Relaxed structures from a DFT study of an adlayer of chd on Ir(111)

They can include metastable forms and reference structures, such as a clean host or a free molecule. Learned potentials proposed many of the starting structures, and made any amorphous part.

A slab (C24H32Ir150), relaxed in rev-vdW-DF2 with the first 100 atoms held:
206
Lattice="13.643 0 0 -6.8215 11.8152 0 0 0 30" pbc="T T F"
Ir 1.364 0.788 6
Ir 4.093 0.788 6
Ir 6.821 0.788 6
Ir 9.55 0.788 6
Ir 12.279 0.788 6
Ir 0 3.151 6
Ir 2.729 3.151 6
Ir 5.457 3.151 6
Ir 8.186 3.151 6
Ir 10.914 3.151 6
Ir -1.364 5.514 6
Ir 1.364 5.514 6
Ir 4.093 5.514 6
Ir 6.822 5.514 6
Ir 9.55 5.514 6
Ir -2.729 7.877 6
Ir 0 7.877 6
Ir 2.729 7.877 6
Ir 5.457 7.877 6
Ir 8.186 7.877 6
Ir -4.093 10.24 6
Ir -1.364 10.24 6
Ir 1.364 10.24 6
Ir 4.093 10.24 6
Ir 6.822 10.24 6
Ir 0 0 8.228
Ir 2.729 0 8.228
Ir 5.457 0 8.228
Ir 8.186 0 8.228
Ir 10.914 0 8.228
Ir -1.364 2.363 8.228
Ir 1.364 2.363 8.228
Ir 4.093 2.363 8.228
Ir 6.822 2.363 8.228
Ir 9.55 2.363 8.228
Ir -2.729 4.726 8.228
Ir 0 4.726 8.228
Ir 2.729 4.726 8.228
Ir 5.457 4.726 8.228
Ir 8.186 4.726 8.228
Ir -4.093 7.089 8.228
Ir -1.364 7.089 8.228
Ir 1.364 7.089 8.228
Ir 4.093 7.089 8.228
Ir 6.821 7.089 8.228
Ir -5.457 9.452 8.228
Ir -2.729 9.452 8.228
Ir 0 9.452 8.228
Ir 2.729 9.452 8.228
Ir 5.457 9.452 8.228
Ir 0 1.575 10.456
Ir 2.729 1.575 10.456
Ir 5.457 1.575 10.456
Ir 8.186 1.575 10.456
Ir 10.914 1.575 10.456
Ir -1.364 3.938 10.456
Ir 1.364 3.938 10.456
Ir 4.093 3.938 10.456
Ir 6.822 3.938 10.456
Ir 9.55 3.938 10.456
Ir -2.729 6.301 10.456
Ir 0 6.301 10.456
Ir 2.729 6.301 10.456
Ir 5.457 6.301 10.456
Ir 8.186 6.301 10.456
Ir -4.093 8.665 10.456
Ir -1.364 8.665 10.456
Ir 1.364 8.665 10.456
Ir 4.093 8.665 10.456
Ir 6.821 8.665 10.456
Ir -5.457 11.027 10.456
Ir -2.729 11.027 10.456
Ir 0 11.027 10.456
Ir 2.729 11.027 10.456
Ir 5.457 11.027 10.456
Ir 1.364 0.788 12.684
Ir 4.093 0.788 12.684
Ir 6.821 0.788 12.684
Ir 9.55 0.788 12.684
Ir 12.279 0.788 12.684
Ir 0 3.151 12.684
Ir 2.729 3.151 12.684
Ir 5.457 3.151 12.684
Ir 8.186 3.151 12.684
Ir 10.914 3.151 12.684
Ir -1.364 5.514 12.684
Ir 1.364 5.514 12.684
Ir 4.093 5.514 12.684
Ir 6.822 5.514 12.684
Ir 9.55 5.514 12.684
Ir -2.729 7.877 12.684
Ir 0 7.877 12.684
Ir 2.729 7.877 12.684
Ir 5.457 7.877 12.684
Ir 8.186 7.877 12.684
Ir -4.093 10.24 12.684
Ir -1.364 10.24 12.684
Ir 1.364 10.24 12.684
Ir 4.093 10.24 12.684
Ir 6.822 10.24 12.684
Ir 0 0.013 14.896
Ir 2.728 0.008 14.899
Ir 5.461 -0.001 14.917
Ir 10.907 0.011 14.901
Ir 1.367 2.358 14.912
Ir 4.095 2.366 14.923
Ir 6.808 2.356 14.9
Ir 9.565 2.353 14.927
Ir 12.273 2.366 14.921
Ir -2.721 4.718 14.903
Ir -0.005 4.724 14.908
Ir 2.737 4.722 14.896
Ir 5.442 4.709 14.92
Ir 8.188 4.728 14.915
Ir -4.095 7.098 14.906
Ir -1.363 7.104 14.899
Ir 1.358 7.116 14.91
Ir 4.1 7.091 14.866
Ir 6.84 7.087 14.896
Ir -2.728 9.442 14.921
Ir -0.003 9.449 14.925
Ir 8.179 9.435 14.947
Ir 2.718 9.45 14.889
Ir 5.475 9.454 14.911
Ir 1.353 11.809 14.888
Ir 1.372 3.977 17.031
Ir 2.751 6.312 17.045
Ir 5.438 6.316 17.045
Ir 4.091 8.659 17.037
Ir -2.76 11.016 17.038
Ir 2.735 11.031 17.041
Ir 5.443 11.033 17.038
Ir 8.155 1.571 17.065
Ir 6.836 3.935 17.064
Ir 9.541 3.958 17.065
Ir -2.708 6.289 17.058
Ir 0 6.308 17.059
Ir -5.457 11.059 17.073
Ir -0.002 1.606 17.164
Ir 2.743 1.56 17.165
Ir 5.461 1.552 17.194
Ir -1.34 3.968 17.189
Ir 8.201 6.31 17.161
Ir -4.086 8.657 17.197
Ir -1.377 8.663 17.197
Ir -0.011 11.014 17.157
Ir 10.858 1.561 17.292
Ir 4.102 3.997 17.294
Ir 1.423 8.634 17.279
Ir 6.76 8.703 17.28
C 4.823 1.385 19.231
C 3.392 1.864 19.191
C -0.577 2.042 19.192
C -0.887 3.521 19.23
C 8.215 7.047 19.184
C -4.324 8.073 19.248
C -1.129 9.275 19.241
C 1.319 9.683 19.248
C -0.018 10.296 19.179
C 11.856 1.204 19.278
C 3.278 3.332 19.272
H 9.692 3.745 19.29
H 6.566 3.921 19.322
H 0.223 6.543 19.332
C 6.875 7.654 19.252
H -5.701 10.807 19.32
C 10.541 1.75 19.438
C 4.413 4.189 19.442
H 6.03 6.976 19.433
C 1.522 8.275 19.423
C 6.66 9.06 19.427
H 2.168 10.358 19.429
H 12.006 0.136 19.485
H 4.837 0.312 19.476
H 2.283 3.744 19.478
H 0.023 4.091 19.48
H -3.38 7.572 19.499
H -2.073 9.78 19.49
H 9.759 1.036 19.718
H 4.182 5.224 19.718
H 2.545 7.969 19.667
H 5.635 9.352 19.676
H 2.68 1.315 19.832
H 0.257 1.701 19.83
H 8.345 6.151 19.817
H -0.136 11.182 19.826
C 10.342 3.148 19.985
C 5.715 3.655 20.003
C 0.435 7.406 20.014
C 7.742 9.942 20.007
H 6.722 1.745 20.222
C 5.694 2.144 20.23
C -1.988 3.889 20.224
H -2.156 4.979 20.217
C -0.852 8.181 20.273
C -4.606 9.18 20.265
H -3.765 9.888 20.329
H -1.698 7.481 20.355
H 9.756 3.084 20.92
H 5.938 4.183 20.949
H 0.808 6.948 20.948
H 7.37 10.401 20.943
H 5.279 1.946 21.241
H -1.615 3.627 21.236
H -4.677 8.689 21.258
H -0.768 8.688 21.257

A slab (C24H32Ir150), relaxed in rev-vdW-DF2 with the first 100 atoms held:
206
Lattice="13.643 0 0 -6.8215 11.8152 0 0 0 30" pbc="T T F"
Ir 1.364 0.788 6
Ir 4.093 0.788 6
Ir 6.821 0.788 6
Ir 9.55 0.788 6
Ir 12.279 0.788 6
Ir 0 3.151 6
Ir 2.729 3.151 6
Ir 5.457 3.151 6
Ir 8.186 3.151 6
Ir 10.914 3.151 6
Ir -1.364 5.514 6
Ir 1.364 5.514 6
Ir 4.093 5.514 6
Ir 6.822 5.514 6
Ir 9.55 5.514 6
Ir -2.729 7.877 6
Ir 0 7.877 6
Ir 2.729 7.877 6
Ir 5.457 7.877 6
Ir 8.186 7.877 6
Ir -4.093 10.24 6
Ir -1.364 10.24 6
Ir 1.364 10.24 6
Ir 4.093 10.24 6
Ir 6.822 10.24 6
Ir 0 0 8.228
Ir 2.729 0 8.228
Ir 5.457 0 8.228
Ir 8.186 0 8.228
Ir 10.914 0 8.228
Ir -1.364 2.363 8.228
Ir 1.364 2.363 8.228
Ir 4.093 2.363 8.228
Ir 6.822 2.363 8.228
Ir 9.55 2.363 8.228
Ir -2.729 4.726 8.228
Ir 0 4.726 8.228
Ir 2.729 4.726 8.228
Ir 5.457 4.726 8.228
Ir 8.186 4.726 8.228
Ir -4.093 7.089 8.228
Ir -1.364 7.089 8.228
Ir 1.364 7.089 8.228
Ir 4.093 7.089 8.228
Ir 6.821 7.089 8.228
Ir -5.457 9.452 8.228
Ir -2.729 9.452 8.228
Ir 0 9.452 8.228
Ir 2.729 9.452 8.228
Ir 5.457 9.452 8.228
Ir 0 1.575 10.456
Ir 2.729 1.575 10.456
Ir 5.457 1.575 10.456
Ir 8.186 1.575 10.456
Ir 10.914 1.575 10.456
Ir -1.364 3.938 10.456
Ir 1.364 3.938 10.456
Ir 4.093 3.938 10.456
Ir 6.822 3.938 10.456
Ir 9.55 3.938 10.456
Ir -2.729 6.301 10.456
Ir 0 6.301 10.456
Ir 2.729 6.301 10.456
Ir 5.457 6.301 10.456
Ir 8.186 6.301 10.456
Ir -4.093 8.665 10.456
Ir -1.364 8.665 10.456
Ir 1.364 8.665 10.456
Ir 4.093 8.665 10.456
Ir 6.821 8.665 10.456
Ir -5.457 11.027 10.456
Ir -2.729 11.027 10.456
Ir 0 11.027 10.456
Ir 2.729 11.027 10.456
Ir 5.457 11.027 10.456
Ir 1.364 0.788 12.684
Ir 4.093 0.788 12.684
Ir 6.821 0.788 12.684
Ir 9.55 0.788 12.684
Ir 12.279 0.788 12.684
Ir 0 3.151 12.684
Ir 2.729 3.151 12.684
Ir 5.457 3.151 12.684
Ir 8.186 3.151 12.684
Ir 10.914 3.151 12.684
Ir -1.364 5.514 12.684
Ir 1.364 5.514 12.684
Ir 4.093 5.514 12.684
Ir 6.822 5.514 12.684
Ir 9.55 5.514 12.684
Ir -2.729 7.877 12.684
Ir 0 7.877 12.684
Ir 2.729 7.877 12.684
Ir 5.457 7.877 12.684
Ir 8.186 7.877 12.684
Ir -4.093 10.24 12.684
Ir -1.364 10.24 12.684
Ir 1.364 10.24 12.684
Ir 4.093 10.24 12.684
Ir 6.822 10.24 12.684
Ir 2.727 0.014 14.898
Ir 5.448 0.029 14.909
Ir 8.188 -0.001 14.864
Ir 10.916 0.002 14.897
Ir 13.636 0.009 14.89
Ir 1.359 2.356 14.91
Ir 4.092 2.361 14.923
Ir 6.815 2.36 14.893
Ir 9.577 2.357 14.918
Ir 12.274 2.366 14.925
Ir -2.717 4.723 14.9
Ir -0.009 4.731 14.912
Ir 2.734 4.732 14.911
Ir 5.45 4.717 14.892
Ir 8.191 4.733 14.915
Ir -1.359 7.086 14.898
Ir 1.364 7.091 14.924
Ir 4.079 7.084 14.893
Ir 6.83 7.09 14.917
Ir 9.536 7.099 14.93
Ir 0.004 9.448 14.899
Ir 2.711 9.432 14.912
Ir 5.475 9.438 14.938
Ir 8.182 9.445 14.912
Ir -2.737 9.45 14.914
Ir 8.181 1.558 17.047
Ir 1.362 3.939 17.014
Ir 6.847 3.938 17.041
Ir 5.418 6.287 17.048
Ir -1.389 8.682 17.048
Ir -2.731 11.03 17.049
Ir 0.013 11.036 17.046
Ir 2.709 11.039 17.05
Ir 9.551 3.952 17.061
Ir -2.724 6.295 17.072
Ir 4.09 8.659 17.059
Ir 5.449 11.006 17.053
Ir -5.465 11.067 17.053
Ir -0.009 1.586 17.159
Ir 2.708 1.58 17.188
Ir 4.082 3.93 17.159
Ir -1.358 3.959 17.201
Ir -0.001 6.303 17.166
Ir 2.728 6.286 17.194
Ir 8.174 6.271 17.204
Ir -4.081 8.686 17.174
Ir 5.505 1.548 17.287
Ir 10.858 1.548 17.287
Ir 1.361 8.726 17.293
Ir 6.814 8.669 17.296
C -0.597 1.971 19.181
C 2.911 2.213 19.226
C 4.039 3.217 19.184
C -0.894 3.451 19.232
C 2.072 6.131 19.227
C 0.644 6.621 19.188
C 11.834 1.137 19.26
C 5.37 2.591 19.264
H 9.691 3.679 19.322
C 7.676 6.505 19.275
C 6.923 7.797 19.306
C 0.539 8.09 19.271
H 3.821 8.659 19.317
C -4.457 8.881 19.272
C 7.699 8.993 19.321
H -2.551 11.269 19.316
H 11.98 0.064 19.449
C 5.553 1.183 19.437
C 10.527 1.689 19.439
C 1.678 8.937 19.443
H 1.973 2.732 19.479
H 6.223 3.256 19.46
H 0.028 3.999 19.483
H 2.083 5.059 19.476
H 7.008 5.663 19.514
H -0.459 8.505 19.469
H -3.995 9.833 19.558
H 6.566 0.859 19.696
H 9.737 0.976 19.698
H -2.908 7.421 19.656
H 5.923 7.81 19.75
H 7.259 9.909 19.727
H 1.464 9.979 19.705
H 0.229 1.617 19.821
H 3.926 4.105 19.828
H -0.073 6.087 19.834
C 4.446 0.319 20.002
C 10.343 3.079 20.008
C 2.976 8.394 20.003
C -3.865 7.735 20.108
H 2.286 0.389 20.229
C 3.143 1.084 20.229
C -1.979 3.809 20.244
H 9.4 5.588 20.206
H 3.964 6.471 20.237
C 2.941 6.884 20.233
H -2.14 4.899 20.263
C 8.839 6.529 20.265
H 9.768 3.006 20.95
H 3.203 8.923 20.948
H -2.027 11.679 20.948
H -3.613 8.133 21.11
H 3.178 1.548 21.237
H -1.595 3.526 21.247
H 2.515 6.691 21.24
H 8.385 6.557 21.276

A slab (C24H32Ir150), relaxed in rev-vdW-DF2 with the first 100 atoms held:
206
Lattice="13.643 0 0 -6.8215 11.8152 0 0 0 30" pbc="T T F"
Ir 1.364 0.788 6
Ir 4.093 0.788 6
Ir 6.821 0.788 6
Ir 9.55 0.788 6
Ir 12.279 0.788 6
Ir 0 3.151 6
Ir 2.729 3.151 6
Ir 5.457 3.151 6
Ir 8.186 3.151 6
Ir 10.914 3.151 6
Ir -1.364 5.514 6
Ir 1.364 5.514 6
Ir 4.093 5.514 6
Ir 6.822 5.514 6
Ir 9.55 5.514 6
Ir -2.729 7.877 6
Ir 0 7.877 6
Ir 2.729 7.877 6
Ir 5.457 7.877 6
Ir 8.186 7.877 6
Ir -4.093 10.24 6
Ir -1.364 10.24 6
Ir 1.364 10.24 6
Ir 4.093 10.24 6
Ir 6.822 10.24 6
Ir 0 0 8.228
Ir 2.729 0 8.228
Ir 5.457 0 8.228
Ir 8.186 0 8.228
Ir 10.914 0 8.228
Ir -1.364 2.363 8.228
Ir 1.364 2.363 8.228
Ir 4.093 2.363 8.228
Ir 6.822 2.363 8.228
Ir 9.55 2.363 8.228
Ir -2.729 4.726 8.228
Ir 0 4.726 8.228
Ir 2.729 4.726 8.228
Ir 5.457 4.726 8.228
Ir 8.186 4.726 8.228
Ir -4.093 7.089 8.228
Ir -1.364 7.089 8.228
Ir 1.364 7.089 8.228
Ir 4.093 7.089 8.228
Ir 6.821 7.089 8.228
Ir -5.457 9.452 8.228
Ir -2.729 9.452 8.228
Ir 0 9.452 8.228
Ir 2.729 9.452 8.228
Ir 5.457 9.452 8.228
Ir 0 1.575 10.456
Ir 2.729 1.575 10.456
Ir 5.457 1.575 10.456
Ir 8.186 1.575 10.456
Ir 10.914 1.575 10.456
Ir -1.364 3.938 10.456
Ir 1.364 3.938 10.456
Ir 4.093 3.938 10.456
Ir 6.822 3.938 10.456
Ir 9.55 3.938 10.456
Ir -2.729 6.301 10.456
Ir 0 6.301 10.456
Ir 2.729 6.301 10.456
Ir 5.457 6.301 10.456
Ir 8.186 6.301 10.456
Ir -4.093 8.665 10.456
Ir -1.364 8.665 10.456
Ir 1.364 8.665 10.456
Ir 4.093 8.665 10.456
Ir 6.821 8.665 10.456
Ir -5.457 11.027 10.456
Ir -2.729 11.027 10.456
Ir 0 11.027 10.456
Ir 2.729 11.027 10.456
Ir 5.457 11.027 10.456
Ir 1.364 0.788 12.684
Ir 4.093 0.788 12.684
Ir 6.821 0.788 12.684
Ir 9.55 0.788 12.684
Ir 12.279 0.788 12.684
Ir 0 3.151 12.684
Ir 2.729 3.151 12.684
Ir 5.457 3.151 12.684
Ir 8.186 3.151 12.684
Ir 10.914 3.151 12.684
Ir -1.364 5.514 12.684
Ir 1.364 5.514 12.684
Ir 4.093 5.514 12.684
Ir 6.822 5.514 12.684
Ir 9.55 5.514 12.684
Ir -2.729 7.877 12.684
Ir 0 7.877 12.684
Ir 2.729 7.877 12.684
Ir 5.457 7.877 12.684
Ir 8.186 7.877 12.684
Ir -4.093 10.24 12.684
Ir -1.364 10.24 12.684
Ir 1.364 10.24 12.684
Ir 4.093 10.24 12.684
Ir 6.822 10.24 12.684
Ir 2.739 0.024 14.921
Ir 5.458 0.018 14.905
Ir 8.187 0.013 14.892
Ir 10.914 0.008 14.896
Ir 1.373 2.362 14.905
Ir 4.09 2.36 14.924
Ir 6.824 2.359 14.914
Ir 9.553 2.366 14.924
Ir 12.254 2.351 14.911
Ir -0.002 4.736 14.912
Ir 2.725 4.731 14.911
Ir 5.446 4.724 14.898
Ir 8.195 4.729 14.912
Ir 10.905 4.716 14.892
Ir -4.097 7.098 14.899
Ir -1.347 7.083 14.916
Ir 1.353 7.089 14.922
Ir 4.081 7.083 14.891
Ir 6.829 7.089 14.902
Ir 5.471 9.436 14.91
Ir 8.186 9.427 14.937
Ir -2.728 9.456 14.915
Ir 0.006 9.453 14.903
Ir 2.718 9.455 14.901
Ir -6.815 11.808 14.875
Ir 1.329 3.927 17.035
Ir 6.816 3.974 17.026
Ir -2.736 6.275 17.044
Ir 4.097 8.678 17.037
Ir 2.728 11.02 17.049
Ir 5.468 11.033 17.047
Ir 0.008 1.55 17.053
Ir -1.372 3.932 17.053
Ir 4.116 3.946 17.145
Ir 5.42 6.294 17.055
Ir 8.19 6.318 17.134
Ir -1.367 8.69 17.061
Ir -5.464 11.031 17.067
Ir -2.718 11.024 17.072
Ir 0 11.039 17.07
Ir 5.483 1.593 17.191
Ir 8.193 1.591 17.157
Ir 9.536 3.954 17.181
Ir 2.721 6.344 17.172
Ir -4.062 8.65 17.203
Ir 1.387 8.705 17.185
Ir 10.967 1.545 17.292
Ir 2.688 1.558 17.301
Ir -0.049 6.285 17.299
Ir 6.773 8.692 17.293
C 8.787 1.995 19.181
C 5.339 2.29 19.215
C 4.203 3.283 19.177
C 9.088 3.476 19.221
C 2.123 6.783 19.196
C 8.23 6.976 19.164
C -4.265 7.952 19.235
C 1.857 8.271 19.225
H -1.187 8.611 19.25
C 9.998 1.16 19.268
C 2.883 2.641 19.27
H -1.498 3.699 19.3
C 0.884 5.986 19.292
C 6.913 7.633 19.26
H -5.493 10.694 19.311
C 11.308 1.71 19.44
H 6.275 2.826 19.437
C -0.412 6.576 19.436
H 6.048 6.981 19.449
H -2.778 11.341 19.354
H 9.847 0.09 19.469
C 2.716 1.235 19.459
H 2.024 3.287 19.475
H 8.168 4.032 19.466
H 0.988 4.926 19.542
H -3.334 7.407 19.461
H 2.788 8.813 19.46
C 6.762 9.042 19.452
H 12.095 0.998 19.705
H -1.213 5.892 19.731
H 5.758 9.386 19.723
H 1.71 0.923 19.754
H 7.962 1.646 19.823
H 4.322 4.18 19.807
H 8.325 6.073 19.79
H 2.945 6.426 19.841
C 3.841 0.396 20.027
C 11.496 3.105 19.996
C -0.571 7.989 19.958
C 7.899 9.865 20.02
H 5.995 0.493 20.247
C 5.132 1.18 20.241
C 10.177 3.84 20.229
H 10.341 4.93 20.239
C 0.765 8.682 20.211
H 0.637 9.777 20.199
C -4.497 9.027 20.289
H -3.609 9.664 20.394
H -1.57 3.04 20.937
H -1.174 7.959 20.884
H 7.554 10.364 20.944
H -3.318 11.771 20.983
H 5.093 1.661 21.241
H 9.795 3.566 21.234
H 1.117 8.406 21.227
H -4.631 8.504 21.26

A slab (C24H32Ir150), relaxed in rev-vdW-DF2 with the first 100 atoms held:
206
Lattice="13.643 0 0 -6.8215 11.8152 0 0 0 30" pbc="T T F"
Ir 1.364 0.788 6
Ir 4.093 0.788 6
Ir 6.821 0.788 6
Ir 9.55 0.788 6
Ir 12.279 0.788 6
Ir 0 3.151 6
Ir 2.729 3.151 6
Ir 5.457 3.151 6
Ir 8.186 3.151 6
Ir 10.914 3.151 6
Ir -1.364 5.514 6
Ir 1.364 5.514 6
Ir 4.093 5.514 6
Ir 6.822 5.514 6
Ir 9.55 5.514 6
Ir -2.729 7.877 6
Ir 0 7.877 6
Ir 2.729 7.877 6
Ir 5.457 7.877 6
Ir 8.186 7.877 6
Ir -4.093 10.24 6
Ir -1.364 10.24 6
Ir 1.364 10.24 6
Ir 4.093 10.24 6
Ir 6.822 10.24 6
Ir 0 0 8.228
Ir 2.729 0 8.228
Ir 5.457 0 8.228
Ir 8.186 0 8.228
Ir 10.914 0 8.228
Ir -1.364 2.363 8.228
Ir 1.364 2.363 8.228
Ir 4.093 2.363 8.228
Ir 6.822 2.363 8.228
Ir 9.55 2.363 8.228
Ir -2.729 4.726 8.228
Ir 0 4.726 8.228
Ir 2.729 4.726 8.228
Ir 5.457 4.726 8.228
Ir 8.186 4.726 8.228
Ir -4.093 7.089 8.228
Ir -1.364 7.089 8.228
Ir 1.364 7.089 8.228
Ir 4.093 7.089 8.228
Ir 6.821 7.089 8.228
Ir -5.457 9.452 8.228
Ir -2.729 9.452 8.228
Ir 0 9.452 8.228
Ir 2.729 9.452 8.228
Ir 5.457 9.452 8.228
Ir 0 1.575 10.456
Ir 2.729 1.575 10.456
Ir 5.457 1.575 10.456
Ir 8.186 1.575 10.456
Ir 10.914 1.575 10.456
Ir -1.364 3.938 10.456
Ir 1.364 3.938 10.456
Ir 4.093 3.938 10.456
Ir 6.822 3.938 10.456
Ir 9.55 3.938 10.456
Ir -2.729 6.301 10.456
Ir 0 6.301 10.456
Ir 2.729 6.301 10.456
Ir 5.457 6.301 10.456
Ir 8.186 6.301 10.456
Ir -4.093 8.665 10.456
Ir -1.364 8.665 10.456
Ir 1.364 8.665 10.456
Ir 4.093 8.665 10.456
Ir 6.821 8.665 10.456
Ir -5.457 11.027 10.456
Ir -2.729 11.027 10.456
Ir 0 11.027 10.456
Ir 2.729 11.027 10.456
Ir 5.457 11.027 10.456
Ir 1.364 0.788 12.684
Ir 4.093 0.788 12.684
Ir 6.821 0.788 12.684
Ir 9.55 0.788 12.684
Ir 12.279 0.788 12.684
Ir 0 3.151 12.684
Ir 2.729 3.151 12.684
Ir 5.457 3.151 12.684
Ir 8.186 3.151 12.684
Ir 10.914 3.151 12.684
Ir -1.364 5.514 12.684
Ir 1.364 5.514 12.684
Ir 4.093 5.514 12.684
Ir 6.822 5.514 12.684
Ir 9.55 5.514 12.684
Ir -2.729 7.877 12.684
Ir 0 7.877 12.684
Ir 2.729 7.877 12.684
Ir 5.457 7.877 12.684
Ir 8.186 7.877 12.684
Ir -4.093 10.24 12.684
Ir -1.364 10.24 12.684
Ir 1.364 10.24 12.684
Ir 4.093 10.24 12.684
Ir 6.822 10.24 12.684
Ir 0.001 0.013 14.895
Ir 2.728 0.004 14.898
Ir 10.909 0.01 14.908
Ir 1.366 2.357 14.911
Ir 4.095 2.364 14.926
Ir 6.809 2.354 14.899
Ir 9.564 2.352 14.926
Ir 12.271 2.365 14.924
Ir -2.725 4.717 14.902
Ir -0.007 4.722 14.908
Ir 2.738 4.718 14.896
Ir 5.445 4.7 14.906
Ir 8.187 4.745 14.939
Ir -1.364 7.103 14.902
Ir 1.357 7.114 14.909
Ir 4.099 7.087 14.867
Ir 6.838 7.093 14.903
Ir 9.541 7.09 14.914
Ir -5.45 9.438 14.926
Ir -2.728 9.441 14.924
Ir -0.001 9.447 14.924
Ir 2.721 9.448 14.887
Ir 5.471 9.462 14.898
Ir -1.361 11.812 14.915
Ir 1.356 11.807 14.889
Ir 1.37 3.973 17.03
Ir 2.755 6.304 17.043
Ir 5.428 6.303 17.032
Ir 4.104 8.659 17.031
Ir -2.761 11.011 17.036
Ir 2.74 11.024 17.043
Ir 5.458 11.011 17.049
Ir 8.154 1.565 17.064
Ir 6.829 3.917 17.063
Ir 9.545 3.947 17.067
Ir -2.703 6.284 17.057
Ir -0.004 6.304 17.059
Ir -5.469 11.044 17.07
Ir 2.733 1.548 17.16
Ir 5.458 1.543 17.195
Ir 0 1.597 17.165
Ir -1.342 3.961 17.192
Ir -4.095 8.657 17.174
Ir -1.369 8.662 17.2
Ir 6.785 8.686 17.167
Ir -0.008 11.01 17.153
Ir 10.859 1.554 17.291
Ir 4.097 3.981 17.298
Ir 8.16 6.299 17.304
Ir 1.427 8.628 17.27
C 4.802 1.35 19.225
C 3.377 1.847 19.187
C -0.579 2.031 19.192
C -0.885 3.511 19.232
C 6.655 8.212 19.244
C -1.107 9.286 19.248
C 1.341 9.697 19.238
C 0.002 10.308 19.177
C 11.851 1.196 19.278
C 3.28 3.316 19.274
H 9.696 3.739 19.284
H 6.574 3.841 19.324
H 0.262 6.554 19.343
C 7.343 6.889 19.299
C 8.767 6.899 19.327
C -4.195 8.223 19.264
C 10.539 1.745 19.439
C 4.427 4.157 19.447
C 1.552 8.292 19.415
H 2.192 10.375 19.41
H 11.999 0.128 19.483
H 4.802 0.274 19.459
H 2.289 3.739 19.484
H 0.027 4.078 19.481
H -3.15 8.104 19.539
H 5.581 8.107 19.462
H -2.048 9.795 19.512
H 9.754 1.034 19.718
H 4.215 5.196 19.725
H 6.808 6.035 19.722
H 2.578 7.991 19.653
H -4.515 10.306 19.748
H 2.66 1.303 19.826
H 0.253 1.686 19.828
H 9.3 6.059 19.785
H -0.112 11.196 19.821
C 10.343 3.144 19.985
C 5.72 3.599 20.008
C 0.474 7.422 20.018
H 6.814 10.227 20.003
C -4.839 9.32 20.122
H 6.698 1.677 20.236
C 5.675 2.09 20.236
C -1.983 3.879 20.227
H -2.143 4.97 20.226
C 7.269 9.242 20.192
C -0.814 8.192 20.282
H -1.651 7.482 20.374
H 9.754 3.084 20.919
H 5.951 4.12 20.956
H 0.853 6.973 20.955
H -4.425 9.23 21.146
H 5.247 1.895 21.241
H -1.612 3.61 21.238
H 6.968 8.951 21.218
H -0.729 8.703 21.264
